Relaxed point defects in Al2WO6 (P-31m)

Each is one defect in a periodic cell, named by the atoms that it adds and removes. Nearby atoms may have rearranged, and its site needn't be the most stable one. Unless it was free, the lattice is the bulk crystal's, which may come from another functional.

Ir in place of one Al atom (Al15IrO48W8), loosely relaxed in r2SCAN:
72
Lattice="9.5107 0 0 4.7553 8.2365 0 2.3777 -4.1182 8.5473" pbc="T T T"
Al 2.414 1.348 0.001
Al 7.094 1.35 -0.001
Ir 9.512 2.745 0
Al 4.755 2.756 0
Al 4.754 5.49 0
Al 7.121 6.855 0
O 1.572 -0.001 1.025
O 6.32 -0.023 1.026
O 3.987 1.364 1.028
O 6.351 2.757 1.025
O 3.973 4.124 1.031
O 6.327 5.497 1.033
O 11.102 5.476 1.026
O 13.476 6.848 1.033
O 8.71 6.885 1.026
O 8.648 1.282 1.073
O 11.211 2.721 1.076
O 8.682 4.228 1.074
W 4.751 -0.004 2.141
W 9.519 -0.04 2.153
W 7.1 4.136 2.151
W 11.916 4.14 2.152
O 5.541 -1.369 3.246
O 7.935 -0.014 3.248
O 5.541 1.366 3.237
O 10.3 1.359 3.239
O 7.92 2.754 3.226
O 10.316 4.123 3.24
O 10.305 -1.379 3.268
O 3.179 -0.003 3.253
O 12.683 2.758 3.255
O 5.543 4.124 3.265
O 7.905 5.489 3.263
O 12.69 5.491 3.263
Al 7.136 1.372 4.24
Al 9.513 2.746 4.243
Al 2.38 -1.373 4.302
Al 7.129 -1.376 4.273
Al 11.888 1.372 4.274
Al 4.752 2.742 4.274
Al 9.506 5.487 4.273
Al 14.267 5.492 4.306
O 3.975 -1.366 5.307
O 8.711 -1.36 5.299
O 6.346 0.006 5.283
O 11.083 0.002 5.307
O 3.976 1.367 5.291
O 8.715 1.377 5.278
O 6.344 2.736 5.282
O 11.098 2.753 5.293
O 8.707 4.1 5.282
O 13.465 4.115 5.309
O 6.346 5.48 5.32
O 11.097 5.482 5.3
W 4.787 0.011 6.395
W 9.481 0.026 6.394
W 7.133 4.08 6.395
W 11.884 4.114 6.406
O 3.248 -2.833 7.471
O 7.896 -2.753 7.52
O 5.538 -1.361 7.519
O 10.191 -1.39 7.473
O 7.913 0.008 7.513
O 12.718 0.111 7.47
O 5.559 1.377 7.514
O 10.296 1.36 7.52
O 7.925 2.729 7.513
O 12.686 2.769 7.518
O 10.319 4.098 7.52
O 15.075 4.12 7.522
Al 11.888 1.415 8.546
Al 14.277 2.738 8.546

Ir in place of one Al atom (Al15IrO48W8, charge +2, atomic moments summing to 1.9 μB), loosely relaxed in r2SCAN:
72
Lattice="9.5107 0 0 4.7553 8.2365 0 2.3777 -4.1182 8.5473" pbc="T T T"
Al 2.433 1.35 0.007
Al 7.064 1.332 0
Ir 9.498 2.737 0
Al 4.756 5.49 0
Al 7.13 6.861 0
Al 11.898 6.856 0.002
O 1.56 0.001 1.021
O 6.317 -0.028 1.029
O 8.639 1.332 1.04
O 3.988 1.367 1.034
O 6.356 2.774 1.024
O 3.973 4.126 1.035
O 6.344 5.492 1.036
O 11.106 5.477 1.03
O 8.707 6.872 1.029
O 13.487 6.866 1.036
O 11.173 2.723 1.056
O 8.741 4.167 1.052
W 4.744 -0.01 2.142
W 9.556 -0.081 2.182
W 7.05 4.137 2.181
W 11.93 4.171 2.166
O 7.949 -0.013 3.236
O 5.531 1.375 3.236
O 10.281 1.351 3.234
O 7.923 2.764 3.218
O 12.662 2.757 3.244
O 10.323 4.131 3.228
O 5.546 -1.362 3.252
O 10.31 -1.394 3.275
O 3.169 -0.01 3.255
O 5.539 4.122 3.274
O 7.908 5.473 3.253
O 12.707 5.494 3.261
Al 7.13 1.372 4.183
Al 9.522 2.767 4.228
Al 2.402 -1.375 4.318
Al 7.132 -1.374 4.273
Al 11.88 1.367 4.273
Al 4.717 2.722 4.274
Al 9.516 5.493 4.273
Al 14.265 5.487 4.364
O 3.984 -1.364 5.319
O 8.719 -1.349 5.311
O 6.357 0.02 5.284
O 11.066 -0.009 5.311
O 3.965 1.349 5.302
O 8.705 1.388 5.271
O 6.341 2.734 5.273
O 11.088 2.748 5.292
O 8.695 4.111 5.292
O 13.468 4.101 5.31
O 6.357 5.478 5.328
O 11.105 5.483 5.294
W 4.823 0.008 6.381
W 9.464 0.079 6.363
W 7.11 4.037 6.366
W 11.875 4.112 6.405
O 3.222 -2.755 7.493
O 7.891 -2.752 7.516
O 5.541 -1.359 7.517
O 10.233 -1.425 7.505
O 7.936 0.008 7.511
O 12.702 0.079 7.493
O 10.291 1.349 7.524
O 5.561 1.376 7.511
O 7.928 2.745 7.511
O 12.689 2.769 7.513
O 10.306 4.102 7.518
O 15.091 4.116 7.523
Al 7.131 -1.362 8.545
Al 11.897 1.432 8.538

Ir in place of one Al atom (Al15IrO48W8, charge +4, atomic moments summing to 1.8 μB), loosely relaxed in r2SCAN:
72
Lattice="9.5107 0 0 4.7553 8.2365 0 2.3777 -4.1182 8.5473" pbc="T T T"
Ir 9.503 2.74 0
Al 4.749 5.487 0
Al 9.516 5.582 0.002
Al 7.127 6.859 -0.001
Al 11.895 6.862 0.003
O 1.548 0.012 1.007
O 6.322 -0.029 1.039
O 3.988 1.371 1.036
O 8.67 1.381 1.039
O 11.106 2.694 1.04
O 6.377 2.783 1.005
O 3.959 4.117 1.037
O 8.757 4.154 1.041
O 11.109 5.449 1.008
O 6.339 5.491 1.038
O 8.695 6.877 1.037
O 13.485 6.865 1.041
W 4.735 -0.01 2.145
W 9.576 -0.13 2.21
W 7.012 4.157 2.206
W 11.966 4.211 2.207
O 7.958 -0.011 3.226
O 10.28 1.349 3.219
O 5.523 1.384 3.233
O 7.933 2.773 3.197
O 12.642 2.759 3.234
O 10.327 4.135 3.209
O 5.55 -1.36 3.254
O 10.321 -1.405 3.288
O 3.169 -0.014 3.263
O 5.526 4.122 3.28
O 7.91 5.463 3.251
O 12.721 5.502 3.271
Al 7.131 1.382 4.132
Al 9.529 2.776 4.208
Al 2.414 -1.374 4.339
Al 7.133 -1.374 4.273
Al 11.87 1.361 4.273
Al 4.701 2.713 4.273
Al 9.524 5.498 4.273
Al 14.274 5.483 4.415
O 3.991 -1.362 5.338
O 8.725 -1.341 5.32
O 6.372 0.027 5.275
O 11.065 -0.009 5.327
O 3.957 1.331 5.313
O 8.7 1.403 5.258
O 6.334 2.722 5.266
O 11.084 2.75 5.284
O 8.687 4.117 5.294
O 13.472 4.089 5.313
O 6.37 5.482 5.348
O 11.109 5.484 5.292
W 4.876 0.02 6.339
W 9.432 0.119 6.337
W 7.107 3.992 6.34
W 11.87 4.104 6.401
O 3.221 -2.731 7.504
O 7.891 -2.749 7.506
O 10.287 -1.42 7.506
O 5.519 -1.342 7.538
O 7.933 0.008 7.506
O 12.641 0.032 7.507
O 10.296 1.333 7.539
O 5.545 1.37 7.509
O 7.925 2.743 7.508
O 12.693 2.766 7.51
O 10.304 4.09 7.51
O 15.11 4.13 7.542
Al 4.838 -2.787 8.545
Al 9.423 -2.797 8.546
Al 7.136 -1.367 8.543

Ir in place of one Al atom (Al15IrO48W8, charge -2), loosely relaxed in r2SCAN:
72
Lattice="9.5107 0 0 4.7553 8.2365 0 2.3777 -4.1182 8.5473" pbc="T T T"
O 1.579 -0.005 1.012
O 6.316 -0.024 1.014
O 3.979 1.362 1.021
O 6.332 2.747 1.013
O 3.969 4.125 1.022
O 6.313 5.494 1.018
O 11.088 5.488 1.013
O 13.468 6.841 1.022
O 8.699 6.883 1.018
O 8.628 1.274 1.064
O 11.214 2.72 1.069
O 8.671 4.242 1.069
W 4.744 -0.007 2.142
W 9.507 -0.031 2.144
W 7.099 4.13 2.145
W 11.902 4.135 2.145
O 5.537 -1.371 3.242
O 3.17 -0.004 3.244
O 7.92 -0.007 3.249
O 5.538 1.362 3.227
O 10.303 1.37 3.24
O 7.914 2.745 3.225
O 10.296 4.121 3.241
O 10.306 -1.384 3.267
O 12.678 2.757 3.266
O 5.519 4.123 3.263
O 7.905 5.496 3.264
O 12.685 5.504 3.264
Al 7.131 1.372 4.249
Al 9.5 2.744 4.241
Al 2.367 -1.376 4.295
Al 7.132 -1.369 4.269
Al 11.882 1.373 4.268
Al 4.747 2.744 4.268
Al 9.493 5.485 4.268
Al 14.261 5.495 4.288
O 3.957 -1.374 5.295
O 8.706 -1.369 5.289
O 6.351 0.004 5.271
O 11.089 0.007 5.296
O 3.967 1.37 5.269
O 8.709 1.386 5.269
O 6.327 2.724 5.272
O 11.089 2.752 5.292
O 8.71 4.104 5.271
O 13.456 4.12 5.308
O 6.331 5.487 5.311
O 11.088 5.487 5.294
W 4.774 0.008 6.393
W 9.478 0.018 6.391
W 7.123 4.088 6.392
W 11.874 4.119 6.394
O 3.249 -2.842 7.466
O 7.89 -2.749 7.52
O 5.538 -1.374 7.523
O 10.171 -1.394 7.471
O 7.9 0.012 7.513
O 12.714 0.123 7.467
O 5.552 1.38 7.514
O 10.292 1.375 7.523
O 7.911 2.725 7.516
O 12.674 2.771 7.514
O 10.307 4.097 7.518
O 15.052 4.115 7.522
Al 4.785 -2.771 8.544
Al 9.46 -2.77 8.541
Al 7.126 -1.359 8.54
Ir 11.88 -1.375 8.542
Al 7.123 1.371 8.541
Al 11.878 1.417 8.54
Al 9.484 2.734 8.541
Al 14.271 2.737 8.541

Ir in place of one Al atom (Al15IrO48W8, charge -1, atomic moments summing to 1 μB), loosely relaxed in r2SCAN:
72
Lattice="9.5107 0 0 4.7553 8.2365 0 2.3777 -4.1182 8.5473" pbc="T T T"
Al 2.415 1.349 0.002
Al 7.094 1.349 -0.001
Ir 9.51 2.744 0
Al 4.756 2.759 0
Al 4.755 5.49 -0.001
Al 7.118 6.853 0
O 1.582 -0.003 1.02
O 6.32 -0.024 1.023
O 3.987 1.363 1.028
O 6.344 2.75 1.021
O 3.975 4.125 1.029
O 6.325 5.495 1.028
O 11.099 5.482 1.023
O 13.476 6.844 1.03
O 8.71 6.886 1.025
O 8.641 1.278 1.07
O 11.217 2.722 1.075
O 8.681 4.236 1.074
W 4.752 -0.005 2.147
W 9.518 -0.035 2.152
W 7.103 4.132 2.152
W 11.913 4.138 2.152
O 5.543 -1.371 3.246
O 5.543 1.363 3.233
O 10.307 1.367 3.243
O 7.921 2.747 3.228
O 10.31 4.122 3.243
O 10.31 -1.382 3.27
O 3.18 -0.004 3.25
O 7.93 -0.01 3.252
O 12.685 2.757 3.264
O 5.533 4.123 3.266
O 7.91 5.493 3.266
O 12.69 5.497 3.266
Al 7.138 1.373 4.248
Al 9.51 2.745 4.244
Al 2.377 -1.376 4.302
Al 7.135 -1.372 4.274
Al 11.888 1.372 4.273
Al 4.754 2.743 4.274
Al 9.502 5.486 4.273
Al 14.269 5.494 4.299
O 3.969 -1.371 5.303
O 8.712 -1.366 5.297
O 6.353 0.005 5.28
O 11.092 0.004 5.304
O 3.975 1.37 5.281
O 8.716 1.382 5.277
O 6.339 2.729 5.28
O 11.098 2.754 5.296
O 8.713 4.102 5.279
O 13.464 4.117 5.312
O 6.341 5.485 5.318
O 11.096 5.484 5.3
W 4.784 0.009 6.395
W 9.484 0.023 6.393
W 7.132 4.085 6.395
W 11.883 4.116 6.4
O 3.254 -2.838 7.472
O 7.896 -2.753 7.522
O 5.543 -1.369 7.525
O 10.185 -1.392 7.477
O 7.911 0.01 7.517
O 12.72 0.117 7.472
O 5.56 1.378 7.517
O 10.299 1.369 7.525
O 7.923 2.727 7.518
O 12.685 2.77 7.519
O 10.319 4.098 7.522
O 15.065 4.117 7.525
Al 11.887 1.415 8.545
Al 14.28 2.737 8.546

Ir in place of one Al atom (Al15IrO48W8, charge +1, atomic moments summing to 0.9 μB), loosely relaxed in r2SCAN:
72
Lattice="9.5107 0 0 4.7553 8.2365 0 2.3777 -4.1182 8.5473" pbc="T T T"
Al 2.427 1.345 0
Al 7.083 1.344 -0.001
Ir 9.51 2.743 0
Al 4.756 2.755 0
Al 4.753 5.489 0
Al 9.512 5.546 -0.001
Al 7.122 6.857 -0.001
Al 11.898 6.858 -0.001
O 1.568 -0.002 1.026
O 6.321 -0.024 1.029
O 3.988 1.366 1.03
O 6.351 2.763 1.026
O 3.966 4.121 1.032
O 6.333 5.492 1.035
O 11.106 5.475 1.028
O 8.706 6.885 1.029
O 13.48 6.856 1.034
O 8.651 1.306 1.061
O 11.19 2.713 1.061
O 8.697 4.214 1.061
W 4.748 -0.005 2.141
W 9.537 -0.057 2.166
W 7.08 4.134 2.164
W 11.922 4.16 2.165
O 5.544 -1.366 3.25
O 7.94 -0.012 3.243
O 5.538 1.37 3.239
O 10.292 1.356 3.237
O 7.923 2.76 3.223
O 12.672 2.758 3.249
O 10.32 4.124 3.234
O 10.306 -1.385 3.267
O 3.176 -0.005 3.254
O 5.541 4.124 3.266
O 7.908 5.482 3.258
O 12.696 5.491 3.261
Al 7.134 1.374 4.219
Al 9.517 2.753 4.244
Al 2.389 -1.373 4.303
Al 7.131 -1.376 4.273
Al 11.885 1.37 4.273
Al 4.739 2.735 4.273
Al 9.51 5.489 4.273
Al 14.268 5.489 4.327
O 3.978 -1.363 5.314
O 8.716 -1.356 5.303
O 6.35 0.012 5.284
O 11.077 -0.003 5.308
O 3.971 1.357 5.298
O 8.711 1.38 5.279
O 6.343 2.735 5.28
O 11.096 2.751 5.292
O 8.702 4.107 5.288
O 13.467 4.109 5.307
O 6.353 5.48 5.323
O 11.101 5.483 5.297
W 4.81 0.007 6.381
W 9.475 0.048 6.381
W 7.12 4.062 6.382
W 11.881 4.113 6.405
O 3.244 -2.812 7.485
O 7.895 -2.752 7.517
O 5.54 -1.357 7.519
O 10.211 -1.398 7.484
O 7.923 0.008 7.513
O 12.7 0.094 7.487
O 5.552 1.373 7.513
O 10.293 1.358 7.52
O 7.923 2.737 7.511
O 12.688 2.769 7.516
O 10.316 4.096 7.518
O 15.08 4.118 7.521

Ir in place of one Al atom (Al15IrO48W8, charge +3, atomic moments summing to 2.8 μB), loosely relaxed in r2SCAN:
72
Lattice="9.5107 0 0 4.7553 8.2365 0 2.3777 -4.1182 8.5473" pbc="T T T"
Al 7.058 1.329 -0.001
Ir 9.503 2.741 0
Al 4.751 5.488 -0.001
Al 9.517 5.574 0.001
Al 7.126 6.858 -0.001
Al 11.897 6.861 0.001
O 1.556 0.007 1.018
O 6.322 -0.026 1.035
O 3.99 1.37 1.035
O 8.662 1.359 1.037
O 11.129 2.695 1.038
O 6.367 2.777 1.02
O 3.959 4.118 1.034
O 8.743 4.173 1.039
O 6.34 5.489 1.036
O 11.111 5.459 1.019
O 8.699 6.88 1.035
O 13.484 6.866 1.038
W 4.74 -0.01 2.144
W 9.567 -0.107 2.2
W 7.03 4.145 2.196
W 11.949 4.198 2.196
O 7.951 -0.011 3.232
O 5.527 1.378 3.237
O 10.28 1.35 3.227
O 7.929 2.773 3.211
O 12.649 2.756 3.237
O 10.328 4.131 3.219
O 5.549 -1.362 3.252
O 10.315 -1.399 3.28
O 3.171 -0.011 3.259
O 5.529 4.121 3.275
O 7.912 5.469 3.251
O 12.713 5.498 3.267
Al 7.132 1.38 4.159
Al 9.525 2.771 4.221
Al 2.408 -1.375 4.326
Al 7.133 -1.374 4.273
Al 11.872 1.362 4.273
Al 4.709 2.718 4.273
Al 9.52 5.495 4.273
Al 14.273 5.485 4.387
O 3.988 -1.36 5.327
O 8.723 -1.347 5.315
O 6.364 0.023 5.278
O 11.066 -0.011 5.319
O 3.957 1.339 5.31
O 8.703 1.394 5.266
O 6.335 2.726 5.271
O 11.088 2.75 5.288
O 8.693 4.116 5.294
O 13.469 4.096 5.309
O 6.367 5.479 5.335
O 11.107 5.485 5.294
W 9.448 0.101 6.346
W 4.856 0.012 6.351
W 7.106 4.014 6.351
W 11.873 4.109 6.402
O 3.231 -2.753 7.507
O 7.894 -2.749 7.51
O 10.264 -1.416 7.509
O 5.528 -1.346 7.527
O 7.934 0.007 7.509
O 12.654 0.052 7.509
O 10.295 1.343 7.528
O 5.546 1.368 7.511
O 7.924 2.744 7.51
O 12.693 2.768 7.511
O 10.308 4.092 7.513
O 15.1 4.124 7.527
Al 4.831 -2.783 8.546
Al 7.136 -1.366 8.545

Ir in place of one Al atom (Al15IrO48W8, charge +4, atomic moments summing to 1.8 μB), loosely relaxed in HSE06:
72
Lattice="9.5107 0 0 4.7553 8.2365 0 2.3777 -4.1182 8.5473" pbc="T T T"
Al 4.757 2.747 0.007
Ir 9.495 2.73 0.007
Al 4.743 5.484 0.002
Al 9.489 5.589 0.023
O 1.543 0.006 1.02
O 6.31 -0.029 1.038
O 3.977 1.364 1.034
O 8.674 1.39 1.021
O 11.08 2.681 1.022
O 6.373 2.785 1.018
O 3.945 4.11 1.039
O 8.744 4.168 1.031
O 11.107 5.423 0.993
O 6.334 5.488 1.038
O 8.684 6.89 1.044
O 13.479 6.87 1.045
W 4.729 -0.009 2.143
W 9.586 -0.14 2.208
W 7.026 4.159 2.195
W 11.971 4.216 2.222
O 5.555 -1.353 3.249
O 7.965 -0.005 3.218
O 10.276 1.345 3.214
O 5.518 1.383 3.232
O 7.941 2.782 3.193
O 12.638 2.761 3.23
O 10.345 4.135 3.21
O 10.321 -1.403 3.291
O 3.176 -0.013 3.266
O 5.539 4.126 3.278
O 7.914 5.464 3.252
O 12.726 5.501 3.264
Al 7.139 1.396 4.095
Al 9.533 2.782 4.198
Al 7.146 -1.371 4.266
Al 11.866 1.356 4.279
Al 4.704 2.713 4.274
Al 9.53 5.499 4.272
Al 2.426 -1.377 4.353
Al 14.288 5.475 4.446
O 4.004 -1.345 5.34
O 8.734 -1.34 5.32
O 6.389 0.032 5.269
O 11.075 -0.014 5.349
O 3.963 1.322 5.32
O 8.706 1.393 5.258
O 6.346 2.731 5.268
O 11.089 2.754 5.284
O 8.69 4.12 5.297
O 13.467 4.084 5.315
O 11.121 5.486 5.292
O 6.38 5.481 5.352
W 4.909 0.018 6.32
W 9.429 0.123 6.347
W 7.115 4.004 6.348
W 11.864 4.102 6.402
O 7.884 -2.755 7.506
O 3.225 -2.746 7.513
O 10.291 -1.416 7.523
O 5.512 -1.328 7.533
O 7.935 0.002 7.505
O 12.616 0.02 7.531
O 10.281 1.337 7.526
O 5.535 1.364 7.503
O 7.916 2.741 7.51
O 12.676 2.763 7.513
O 10.307 4.086 7.505
O 15.111 4.131 7.534
Al 4.827 -2.792 8.526
Al 9.414 -2.794 8.544
Al 9.49 2.739 8.545
Al 14.265 2.747 8.54

Ir in place of one Al atom (Al15IrO48W8, charge +3, atomic moments summing to 2.8 μB), loosely relaxed in HSE06:
72
Lattice="9.5107 0 0 4.7553 8.2365 0 2.3777 -4.1182 8.5473" pbc="T T T"
Ir 9.504 2.74 0
Al 4.749 5.486 -0.001
Al 9.517 5.567 0
Al 7.126 6.859 -0.001
Al 11.896 6.862 0
O 1.55 0.003 1.024
O 6.316 -0.024 1.035
O 3.988 1.364 1.035
O 8.669 1.37 1.029
O 11.117 2.698 1.031
O 6.369 2.783 1.025
O 3.952 4.115 1.036
O 8.746 4.161 1.031
O 6.344 5.484 1.037
O 11.116 5.455 1.024
O 8.704 6.881 1.034
O 13.486 6.873 1.038
W 4.739 -0.011 2.143
W 9.57 -0.106 2.199
W 7.03 4.145 2.195
W 11.949 4.199 2.195
O 7.956 -0.009 3.227
O 10.273 1.346 3.226
O 5.523 1.377 3.234
O 7.928 2.779 3.209
O 12.645 2.759 3.233
O 10.335 4.131 3.217
O 7.912 5.464 3.247
O 5.549 -1.355 3.251
O 10.311 -1.397 3.278
O 3.176 -0.011 3.256
O 5.536 4.123 3.274
O 12.713 5.493 3.266
Al 7.131 1.381 4.147
Al 9.526 2.775 4.218
Al 2.412 -1.375 4.328
Al 7.135 -1.373 4.273
Al 11.87 1.361 4.273
Al 4.704 2.715 4.273
Al 9.522 5.496 4.273
Al 14.274 5.483 4.4
O 3.991 -1.354 5.329
O 8.726 -1.344 5.319
O 6.359 0.025 5.28
O 11.059 -0.014 5.321
O 3.958 1.333 5.313
O 8.703 1.39 5.268
O 6.339 2.731 5.272
O 11.09 2.754 5.291
O 8.689 4.119 5.299
O 13.465 4.093 5.312
O 6.372 5.476 5.337
O 11.113 5.482 5.295
W 9.45 0.102 6.347
W 4.857 0.01 6.351
W 7.106 4.015 6.351
W 11.872 4.108 6.403
O 7.893 -2.755 7.51
O 3.222 -2.744 7.515
O 10.277 -1.415 7.518
O 5.527 -1.339 7.522
O 7.941 0.005 7.508
O 12.652 0.039 7.516
O 10.288 1.34 7.522
O 5.541 1.364 7.51
O 7.922 2.75 7.51
O 12.687 2.77 7.512
O 10.312 4.096 7.513
O 15.106 4.123 7.522
Al 4.825 -2.78 8.546
Al 9.437 -2.789 8.546
Al 7.137 -1.367 8.546

Ir in place of one Al atom (Al15IrO48W8, charge +2, atomic moments summing to 1.9 μB), loosely relaxed in HSE06:
72
Lattice="9.5107 0 0 4.7553 8.2365 0 2.3777 -4.1182 8.5473" pbc="T T T"
Al 7.069 1.335 -0.001
Al 2.436 1.353 0.009
Ir 9.497 2.737 0
Al 4.754 5.489 0
Al 7.132 6.862 -0.001
Al 11.899 6.857 0.002
O 1.555 0.004 1.025
O 6.315 -0.025 1.032
O 8.649 1.342 1.037
O 3.992 1.363 1.035
O 6.359 2.78 1.031
O 3.964 4.125 1.035
O 8.739 4.155 1.037
O 6.35 5.486 1.036
O 11.114 5.473 1.032
O 8.711 6.877 1.029
O 13.49 6.873 1.037
O 11.167 2.724 1.054
W 4.744 -0.01 2.14
W 9.558 -0.081 2.183
W 7.044 4.136 2.184
W 11.926 4.167 2.164
O 5.544 -1.357 3.248
O 7.953 -0.011 3.233
O 10.276 1.348 3.233
O 5.528 1.371 3.234
O 7.92 2.772 3.219
O 12.659 2.76 3.243
O 10.326 4.131 3.227
O 7.909 5.465 3.247
O 10.306 -1.388 3.271
O 3.177 -0.011 3.252
O 5.542 4.121 3.271
O 12.702 5.485 3.261
Al 7.128 1.369 4.18
Al 9.523 2.77 4.229
Al 2.406 -1.376 4.318
Al 7.131 -1.375 4.273
Al 11.879 1.366 4.273
Al 4.711 2.719 4.274
Al 9.518 5.494 4.273
Al 14.261 5.487 4.367
O 3.987 -1.361 5.32
O 8.723 -1.345 5.314
O 6.346 0.02 5.285
O 11.061 -0.013 5.313
O 3.965 1.345 5.304
O 8.708 1.382 5.275
O 6.341 2.737 5.276
O 11.091 2.754 5.295
O 8.689 4.116 5.298
O 13.463 4.1 5.312
O 6.362 5.472 5.327
O 11.109 5.478 5.298
W 4.817 0.006 6.382
W 9.465 0.079 6.364
W 7.106 4.031 6.364
W 11.875 4.112 6.406
O 7.892 -2.756 7.514
O 3.213 -2.749 7.508
O 5.541 -1.35 7.514
O 10.244 -1.419 7.509
O 7.943 0.007 7.51
O 12.699 0.07 7.493
O 10.292 1.343 7.521
O 5.555 1.369 7.51
O 7.926 2.754 7.51
O 12.687 2.774 7.511
O 10.312 4.103 7.517
O 15.099 4.115 7.516
Al 7.133 -1.362 8.544
Al 11.902 1.432 8.537

Ir in place of one Al atom (Al15IrO48W8, charge +1, atomic moments summing to 0.9 μB), loosely relaxed in HSE06:
72
Lattice="9.5107 0 0 4.7553 8.2365 0 2.3777 -4.1182 8.5473" pbc="T T T"
Al 2.422 1.347 0
Al 7.087 1.346 -0.001
Ir 9.51 2.742 -0.001
Al 4.757 2.755 0
Al 4.752 5.488 0
Al 9.511 5.541 -0.001
Al 7.123 6.857 -0.001
Al 11.898 6.859 -0.001
O 1.561 -0.004 1.03
O 6.317 -0.022 1.03
O 3.988 1.361 1.031
O 6.354 2.769 1.03
O 3.959 4.121 1.034
O 6.336 5.487 1.036
O 11.111 5.469 1.031
O 8.711 6.887 1.03
O 13.484 6.863 1.035
O 8.662 1.313 1.054
O 11.178 2.718 1.056
O 8.697 4.201 1.055
W 4.748 -0.005 2.14
W 9.537 -0.055 2.165
W 7.082 4.133 2.163
W 11.92 4.158 2.164
O 5.542 -1.361 3.247
O 7.945 -0.011 3.24
O 5.535 1.366 3.236
O 10.287 1.352 3.235
O 7.922 2.765 3.222
O 12.669 2.761 3.246
O 10.326 4.123 3.231
O 10.301 -1.38 3.264
O 3.181 -0.004 3.251
O 5.549 4.125 3.264
O 7.907 5.478 3.255
O 12.693 5.485 3.258
Al 7.134 1.374 4.214
Al 9.517 2.755 4.245
Al 2.391 -1.373 4.302
Al 7.132 -1.375 4.273
Al 11.884 1.369 4.273
Al 4.737 2.734 4.273
Al 9.511 5.49 4.273
Al 14.268 5.489 4.332
O 3.98 -1.357 5.316
O 8.718 -1.353 5.306
O 6.343 0.013 5.287
O 11.071 -0.005 5.31
O 3.972 1.352 5.301
O 8.713 1.373 5.282
O 6.347 2.741 5.283
O 11.099 2.755 5.296
O 8.698 4.108 5.292
O 13.462 4.108 5.31
O 6.357 5.476 5.324
O 11.104 5.478 5.299
W 4.808 0.006 6.381
W 9.477 0.047 6.382
W 7.121 4.064 6.383
W 11.881 4.113 6.406
O 3.234 -2.806 7.49
O 7.895 -2.756 7.516
O 5.537 -1.351 7.515
O 10.221 -1.392 7.49
O 7.93 0.008 7.511
O 12.699 0.08 7.493
O 5.548 1.367 7.512
O 10.288 1.354 7.516
O 7.919 2.743 7.511
O 12.683 2.771 7.516
O 10.321 4.099 7.517
O 15.087 4.117 7.517

Ir in place of one Al atom (Al15IrO48W8), relaxed in HSE06:
72
Lattice="9.5107 0 0 4.7553 8.2365 0 2.3777 -4.1182 8.5473" pbc="T T T"
Al 2.411 1.351 0.001
Al 7.099 1.352 -0.001
Ir 9.512 2.745 0
Al 4.756 2.757 0
Al 4.754 5.489 -0.001
Al 7.121 6.855 0
O 1.564 -0.002 1.028
O 6.317 -0.021 1.027
O 3.987 1.36 1.029
O 6.354 2.764 1.028
O 3.966 4.124 1.033
O 6.331 5.49 1.035
O 11.106 5.47 1.029
O 8.713 6.887 1.028
O 13.481 6.854 1.035
O 8.657 1.286 1.071
O 11.204 2.727 1.073
O 8.679 4.218 1.072
W 4.751 -0.004 2.14
W 9.518 -0.037 2.152
W 7.103 4.135 2.151
W 11.914 4.137 2.151
O 5.539 -1.364 3.243
O 3.184 -0.002 3.249
O 7.939 -0.014 3.246
O 5.539 1.362 3.233
O 10.296 1.355 3.236
O 7.917 2.758 3.223
O 10.322 4.122 3.236
O 10.301 -1.374 3.265
O 12.681 2.763 3.254
O 5.55 4.125 3.262
O 7.903 5.485 3.261
O 12.686 5.485 3.26
Al 7.135 1.372 4.24
Al 9.513 2.746 4.245
Al 2.38 -1.373 4.301
Al 7.13 -1.375 4.274
Al 11.888 1.371 4.273
Al 4.752 2.743 4.274
Al 9.506 5.487 4.273
Al 14.267 5.492 4.306
O 3.976 -1.361 5.31
O 8.714 -1.356 5.301
O 6.338 0.006 5.286
O 11.077 0.001 5.309
O 3.979 1.363 5.292
O 8.717 1.37 5.281
O 6.348 2.742 5.284
O 11.102 2.757 5.297
O 8.702 4.101 5.284
O 13.46 4.115 5.313
O 6.349 5.477 5.323
O 11.1 5.478 5.303
W 4.785 0.011 6.395
W 9.483 0.023 6.394
W 7.133 4.083 6.395
W 11.884 4.115 6.406
O 3.238 -2.831 7.474
O 7.896 -2.756 7.519
O 5.535 -1.355 7.517
O 10.199 -1.384 7.476
O 7.922 0.009 7.512
O 12.72 0.101 7.474
O 5.555 1.371 7.512
O 10.292 1.354 7.518
O 7.921 2.736 7.511
O 12.682 2.771 7.517
O 10.323 4.1 7.519
O 15.083 4.119 7.519
Al 11.888 1.411 8.546
Al 14.278 2.739 8.546
